Relaxed point defects in NbGe (P213)

Each is one defect in a periodic cell, named by the atoms that it adds and removes. Nearby atoms may have rearranged, and its site needn't be the most stable one. Unless it was free, the lattice is the bulk crystal's, which may come from another functional.

One interstitial H atom (Ge4HNb4), relaxed in r2SCAN with the lattice free:
9
Lattice="5.1587 -0.0138 0.0137 5.1447 5.1441 0.0276 5.1721 0.0003 5.1715" pbc="T T T"
Ge 8.204 4.785 0.391
Nb 5.768 0.801 0.51
H 4.111 1.718 0.985
Nb 9.746 3.36 1.917
Ge 7.192 2.329 2.05
Ge 4.733 0.666 3.062
Nb 12.389 4.826 3.051
Nb 8.365 2.194 4.5
Ge 10.882 3.316 4.559

One Nb vacancy (Ge32Nb31), relaxed in r2SCAN:
63
Lattice="10.2719 0 0 0 10.2719 0 0 0 10.2719" pbc="T T T"
Ge 3.044 4.637 0.5
Ge 8.193 4.693 0.51
Ge 8.192 9.726 0.51
Ge 3.007 9.851 0.48
Nb 5.723 0.573 0.562
Nb 0.562 5.723 0.573
Nb 5.697 5.712 0.576
Ge 1.961 1.961 1.961
Nb 4.523 3.129 2.015
Nb 9.679 3.17 1.986
Nb 9.708 8.224 2.048
Nb 4.526 8.296 1.979
Ge 7.205 2.087 2.064
Ge 2.064 7.205 2.087
Ge 7.185 7.242 2.07
Ge 4.637 0.5 3.044
Ge 9.851 0.48 3.007
Nb 2.015 4.523 3.129
Nb 7.139 4.589 3.137
Ge 4.631 5.643 3.067
Ge 9.786 5.6 3.085
Nb 7.159 9.74 3.134
Nb 1.986 9.679 3.17
Nb 3.129 2.015 4.523
Nb 8.296 1.979 4.526
Ge 0.5 3.044 4.637
Ge 5.643 3.067 4.631
Nb 3.137 7.139 4.589
Nb 8.281 7.137 4.557
Ge 5.636 8.212 4.621
Ge 0.51 8.193 4.693
Ge 3.067 4.631 5.643
Ge 8.212 4.621 5.636
Ge 3.085 9.786 5.6
Ge 8.214 9.784 5.629
Nb 0.573 0.562 5.723
Nb 5.712 0.576 5.697
Nb 0.576 5.697 5.712
Nb 5.708 5.708 5.708
Nb 4.589 3.137 7.139
Nb 4.557 8.281 7.137
Ge 2.087 2.064 7.205
Ge 7.242 2.07 7.185
Nb 9.74 3.134 7.159
Ge 2.07 7.185 7.242
Ge 7.211 7.211 7.211
Nb 9.706 8.295 7.151
Ge 4.693 0.51 8.193
Ge 9.726 0.51 8.192
Ge 4.621 5.636 8.212
Ge 9.784 5.629 8.214
Nb 2.048 9.708 8.224
Nb 1.979 4.526 8.296
Nb 7.137 4.557 8.281
Nb 7.151 9.706 8.295
Nb 3.17 1.986 9.679
Nb 8.224 2.048 9.708
Nb 3.134 7.159 9.74
Nb 8.295 7.151 9.706
Ge 0.51 8.192 9.726
Ge 5.6 3.085 9.786
Ge 5.629 8.214 9.784
Ge 0.48 3.007 9.851

One interstitial N atom (Ge8NNb8), relaxed in r2SCAN with the lattice free:
17
Lattice="-5.1866 -5.1866 0 -0.021 5.2076 -5.2076 0 -5.1866 -5.1866" pbc="T T T"
Nb -4.653 -4.506 -9.816
Ge -3.144 -2.875 -8.481
Nb -0.579 -2.047 -8.32
Ge -0.739 0.517 -7.492
Nb -3.216 -5.75 -7.262
Nb -3.307 -0.552 -7.208
N -3.67 -4.142 -6.225
Nb -2.074 2.027 -5.862
Nb -2.063 -3.106 -5.771
Ge -4.696 -7.263 -5.689
Ge -4.938 -1.887 -5.698
Ge -2.142 -0.485 -4.696
Ge -2.058 -5.755 -4.612
Nb -4.707 -4.597 -4.617
Ge -3.135 -3.117 -3.104
Nb -0.591 -2.035 -3.146
Ge -0.55 0.509 -2.064

One Ge vacancy (Ge31Nb32), relaxed in r2SCAN:
63
Lattice="10.2719 0 0 0 10.2719 0 0 0 10.2719" pbc="T T T"
Ge 3.075 4.607 0.508
Ge 8.221 4.61 0.513
Ge 3.041 9.807 0.508
Ge 8.187 9.764 0.485
Nb 0.55 0.55 0.55
Nb 5.685 0.572 0.583
Nb 0.583 5.685 0.572
Nb 5.713 5.691 0.577
Nb 4.563 3.108 2.042
Nb 9.751 3.068 2.014
Nb 4.563 8.271 2.004
Nb 9.688 8.257 1.986
Ge 7.226 2.063 2.074
Ge 2.074 7.226 2.063
Ge 7.208 7.196 2.079
Ge 9.807 0.508 3.041
Ge 4.607 0.508 3.075
Nb 2.042 4.563 3.108
Nb 7.143 4.551 3.144
Ge 4.671 5.633 3.079
Ge 9.804 5.616 3.068
Nb 7.137 9.719 3.129
Nb 2.014 9.751 3.068
Nb 3.108 2.042 4.563
Nb 8.271 2.004 4.563
Ge 0.508 3.075 4.607
Nb 3.144 7.143 4.551
Nb 8.296 7.131 4.565
Ge 0.513 8.221 4.61
Ge 5.649 8.203 4.64
Ge 5.633 3.079 4.671
Ge 8.203 4.64 5.649
Ge 3.079 4.671 5.633
Ge 3.068 9.804 5.616
Ge 8.194 9.779 5.629
Nb 0.572 0.583 5.685
Nb 5.691 0.577 5.713
Nb 0.577 5.713 5.691
Nb 5.711 5.711 5.711
Nb 4.551 3.144 7.143
Nb 9.719 3.129 7.137
Nb 4.565 8.296 7.131
Nb 9.712 8.269 7.113
Ge 2.063 2.074 7.226
Ge 7.196 2.079 7.208
Ge 2.079 7.208 7.196
Ge 7.211 7.211 7.211
Ge 4.61 0.513 8.221
Ge 9.764 0.485 8.187
Ge 4.64 5.649 8.203
Ge 9.779 5.629 8.194
Nb 2.004 4.563 8.271
Nb 7.131 4.565 8.296
Nb 1.986 9.688 8.257
Nb 7.113 9.712 8.269
Nb 8.257 1.986 9.688
Nb 3.129 7.137 9.719
Nb 8.269 7.113 9.712
Nb 3.068 2.014 9.751
Ge 0.508 3.041 9.807
Ge 5.616 3.068 9.804
Ge 0.485 8.187 9.764
Ge 5.629 8.194 9.779

One interstitial He atom (Ge8HeNb8), relaxed in r2SCAN with the lattice free:
17
Lattice="-5.1078 -0.0012 -5.0879 0.0643 5.2241 -5.1507 0.061 -5.2236 -5.1507" pbc="T T T"
Nb -3.025 -0.726 -12.391
Ge -4.574 -2.215 -10.864
Ge -4.564 3.092 -10.782
Ge -2.008 -0.579 -9.868
Nb -4.546 -4.714 -9.773
Nb -4.546 0.479 -9.749
Nb -0.475 -2.178 -8.454
Ge -2.979 -3.111 -8.369
Ge -2.964 1.96 -8.278
Nb -3.243 -0.646 -7.218
Ge 0.087 0.935 -7.233
He -1.31 -0.802 -7.132
Nb -2.012 -3.305 -5.774
Nb -1.967 1.981 -5.781
Ge -2.141 -0.532 -4.724
Nb -0.592 -2.017 -3.288
Ge -0.577 0.444 -2.162

One interstitial B atom (BGe32Nb32), relaxed in r2SCAN with the lattice free:
65
Lattice="10.2818 0.0161 0.0162 0.0162 10.2818 -0.0162 0.0162 -0.0161 10.2818" pbc="T T T"
Ge 3.234 4.741 0.391
Ge 8.232 4.627 0.484
Nb 0.605 5.666 0.533
Ge 3.078 9.773 0.474
Ge 8.205 9.756 0.482
Nb 0.559 0.532 0.555
Nb 5.698 0.569 0.582
Nb 5.758 5.713 0.563
B 1.63 3.495 0.927
Nb 4.593 3.124 1.997
Nb 9.741 3.118 1.967
Ge 2.089 7.175 2.042
Nb 4.586 8.262 1.98
Nb 9.737 8.261 1.968
Ge 7.229 2.041 2.084
Ge 7.24 7.2 2.066
Ge 2.165 1.891 2.173
Ge 4.671 0.464 3.099
Ge 9.781 0.465 3.073
Nb 2.023 4.52 3.097
Nb 7.162 4.537 3.117
Ge 4.676 5.626 3.057
Ge 9.804 5.619 3.051
Nb 2.009 9.648 3.128
Nb 7.164 9.689 3.128
Nb 3.164 7.13 4.544
Nb 3.174 1.988 4.593
Nb 8.294 1.977 4.578
Ge 0.514 3.036 4.606
Ge 5.666 3.05 4.649
Nb 8.299 7.124 4.556
Ge 0.507 8.167 4.615
Ge 5.658 8.194 4.632
Ge 3.1 4.636 5.609
Ge 8.223 4.634 5.614
Ge 3.085 9.767 5.622
Ge 8.222 9.764 5.626
Nb 0.576 0.539 5.694
Nb 5.71 0.553 5.724
Nb 0.604 5.67 5.676
Nb 5.734 5.696 5.69
Nb 4.572 3.135 7.14
Nb 9.71 3.132 7.096
Nb 4.588 8.277 7.128
Nb 9.726 8.259 7.12
Ge 2.083 2.046 7.204
Ge 7.216 2.056 7.215
Ge 2.091 7.201 7.172
Ge 7.229 7.201 7.196
Ge 4.629 0.496 8.225
Ge 9.755 0.454 8.193
Nb 2.017 4.549 8.245
Ge 9.797 5.626 8.178
Ge 4.677 5.652 8.167
Nb 7.161 4.549 8.268
Nb 2.007 9.692 8.266
Nb 7.146 9.696 8.266
Ge 0.4 2.944 9.604
Nb 3.113 2.012 9.742
Nb 8.261 1.951 9.717
Nb 3.154 7.145 9.665
Nb 8.293 7.113 9.69
Ge 0.505 8.162 9.738
Ge 5.65 3.042 9.776
Ge 5.656 8.191 9.769

One interstitial F atom (FGe32Nb32), relaxed in r2SCAN with the lattice free:
65
Lattice="10.305 0.0204 -0.0204 0.0204 10.305 0.0204 -0.0204 0.0204 10.305" pbc="T T T"
Nb 0.597 0.573 0.546
Nb 5.736 0.609 0.549
Ge 3.142 4.69 0.46
Ge 8.27 4.67 0.512
Ge 8.218 9.798 0.492
Ge 3.123 9.854 0.489
Nb 0.603 5.723 0.585
Nb 5.765 5.737 0.585
Ge 2.102 2.349 1.772
Nb 4.609 3.193 2.021
Nb 9.78 3.16 2.022
Nb 4.601 8.329 2.001
Nb 9.779 8.331 1.989
Ge 7.225 2.121 2.072
Ge 2.115 7.232 2.052
Ge 7.259 7.263 2.081
Ge 9.51 0.533 2.812
Ge 4.625 0.539 3.03
Ge 4.695 5.704 3.09
Ge 9.831 5.715 3.061
Nb 2.042 4.636 3.164
Nb 7.197 4.618 3.15
Nb 2.066 9.667 3.153
Nb 7.088 9.737 3.151
F 1.397 1.218 3.964
Nb 3.253 2.049 4.613
Nb 8.284 2.038 4.589
Nb 3.126 7.203 4.562
Nb 8.307 7.204 4.572
Ge 5.688 3.15 4.661
Ge 0.265 3.41 4.669
Ge 5.651 8.248 4.68
Ge 0.483 8.294 4.664
Ge 8.227 9.838 5.633
Nb 5.716 0.64 5.673
Ge 3.066 4.713 5.67
Ge 8.23 4.742 5.689
Nb 5.732 5.775 5.744
Ge 3.134 9.806 5.702
Nb 0.566 0.569 5.82
Nb 0.584 5.853 5.771
Nb 4.591 3.202 7.147
Ge 7.216 2.112 7.241
Ge 2.076 2.152 7.192
Nb 9.727 3.181 7.156
Ge 7.256 7.272 7.236
Nb 4.624 8.316 7.192
Nb 9.739 8.36 7.158
Ge 2.113 7.289 7.26
Ge 4.672 0.522 8.198
Ge 9.77 0.541 8.234
Ge 4.669 5.684 8.235
Ge 9.819 5.701 8.224
Nb 2.005 4.633 8.303
Nb 7.183 4.618 8.312
Nb 1.995 9.814 8.304
Nb 7.165 9.763 8.299
Nb 3.183 2.051 9.634
Nb 8.302 2.052 9.744
Nb 3.177 7.208 9.732
Nb 8.322 7.195 9.75
Ge 0.494 3.11 9.793
Ge 5.657 3.121 9.806
Ge 0.523 8.246 9.804
Ge 5.668 8.271 9.824

One interstitial C atom (CGe32Nb32), relaxed in r2SCAN with the lattice free:
65
Lattice="10.2927 -0.012 0.012 -0.012 10.2927 -0.012 0.012 -0.012 10.2927" pbc="T T T"
Nb 0.58 0.564 0.506
Ge 3.086 4.649 0.48
Ge 8.203 4.641 0.496
Ge 3.073 9.774 0.478
Ge 8.187 9.759 0.488
Nb 5.707 0.559 0.575
Nb 0.57 5.709 0.56
Nb 5.711 5.712 0.58
Ge 1.996 2.261 1.95
Nb 4.54 3.128 2.027
Nb 9.691 3.153 1.984
Nb 4.592 8.274 1.995
Nb 9.734 8.304 2.01
Ge 7.183 2.081 2.08
Ge 2.083 7.213 2.063
Ge 7.239 7.208 2.075
Ge 9.669 0.555 2.889
Ge 4.641 0.488 3.079
Ge 4.664 5.644 3.074
Ge 9.787 5.661 3.056
Nb 1.989 9.712 3.103
Nb 2 4.631 3.154
Nb 7.148 4.566 3.156
Nb 7.101 9.706 3.155
C 1.362 1.201 3.936
Nb 3.145 2.023 4.575
Nb 8.225 1.972 4.586
Ge 0.303 3.187 4.57
Nb 3.132 7.14 4.556
Nb 8.282 7.137 4.578
Ge 0.494 8.215 4.637
Ge 5.643 3.063 4.668
Ge 5.636 8.192 4.658
Nb 0.541 0.563 5.718
Nb 5.717 0.57 5.718
Ge 3.083 4.647 5.658
Ge 8.207 4.646 5.671
Nb 0.582 5.744 5.712
Nb 5.717 5.704 5.72
Ge 3.099 9.746 5.672
Ge 8.197 9.76 5.656
Nb 9.729 3.099 7.126
Ge 2.076 2.058 7.215
Ge 7.213 2.051 7.249
Nb 4.583 3.131 7.178
Ge 2.084 7.209 7.226
Ge 7.223 7.195 7.23
Nb 9.714 8.241 7.156
Nb 4.591 8.254 7.164
Ge 4.664 0.468 8.222
Ge 9.794 0.457 8.229
Ge 4.656 5.621 8.224
Ge 9.794 5.593 8.222
Nb 7.144 4.546 8.297
Nb 2.005 4.563 8.281
Nb 1.982 9.712 8.279
Nb 7.14 9.698 8.291
Nb 3.15 1.97 9.686
Nb 8.291 1.97 9.733
Nb 3.146 7.127 9.714
Nb 8.299 7.122 9.718
Ge 0.482 3.058 9.757
Ge 5.648 3.05 9.825
Ge 0.501 8.181 9.774
Ge 5.65 8.189 9.797

One interstitial Ag atom (AgGe32Nb32), relaxed in r2SCAN with the lattice free:
65
Lattice="10.3387 -0.0057 0.0057 -0.0057 10.3387 0.0057 0.0057 0.0057 10.3387" pbc="T T T"
Ge 3.103 4.652 0.442
Nb 5.854 0.531 0.549
Nb 0.599 0.597 0.505
Ge 8.225 4.675 0.477
Ge 8.313 9.808 0.492
Nb 0.559 5.734 0.588
Nb 5.71 5.74 0.593
Ge 1.871 2.589 1.844
Ag 3.302 0.709 1.861
Nb 9.683 3.197 2
Nb 4.614 3.261 2.039
Ge 2.123 7.275 2.03
Nb 4.652 8.345 1.979
Nb 9.821 8.319 2.028
Ge 7.245 2.128 2.06
Ge 7.289 7.21 2.073
Ge 9.868 0.54 3.04
Ge 4.676 5.726 3.101
Ge 9.818 5.679 3.1
Nb 7.3 9.673 3.14
Nb 7.175 4.597 3.161
Nb 2.028 4.713 3.236
Ge 5.182 0.725 3.292
Nb 1.815 9.566 3.348
Nb 8.327 1.982 4.604
Nb 3.19 2.065 4.563
Ge 0.499 3.077 4.627
Nb 8.26 7.141 4.626
Nb 3.14 7.234 4.59
Ge 5.685 3.132 4.725
Ge 5.665 8.282 4.669
Ge 0.395 8.147 4.768
Ge 3.133 9.874 5.639
Nb 0.578 0.553 5.675
Ge 8.22 4.646 5.676
Ge 3.096 4.702 5.699
Nb 5.755 5.781 5.741
Ge 8.272 9.815 5.689
Nb 5.795 0.576 5.818
Nb 0.543 5.673 5.767
Nb 9.767 3.162 7.134
Ge 2.068 2.089 7.183
Nb 4.576 3.123 7.168
Ge 2.069 7.231 7.23
Nb 4.575 8.311 7.18
Nb 9.734 8.289 7.247
Ge 7.273 2.099 7.277
Ge 7.239 7.238 7.287
Ge 9.809 0.503 8.213
Ge 4.692 5.637 8.234
Nb 1.927 9.78 8.201
Ge 4.727 0.516 8.257
Nb 2.007 4.588 8.311
Nb 7.174 4.581 8.333
Ge 9.831 5.627 8.268
Nb 7.19 9.753 8.333
Nb 3.13 2.027 9.648
Nb 3.169 7.096 9.712
Nb 8.339 1.983 9.791
Ge 0.444 3.098 9.776
Ge 5.663 3.07 9.844
Nb 8.374 7.174 9.752
Ge 5.725 8.189 9.822
Ge 0.536 8.251 9.837
Ge 3.318 9.623 10.326
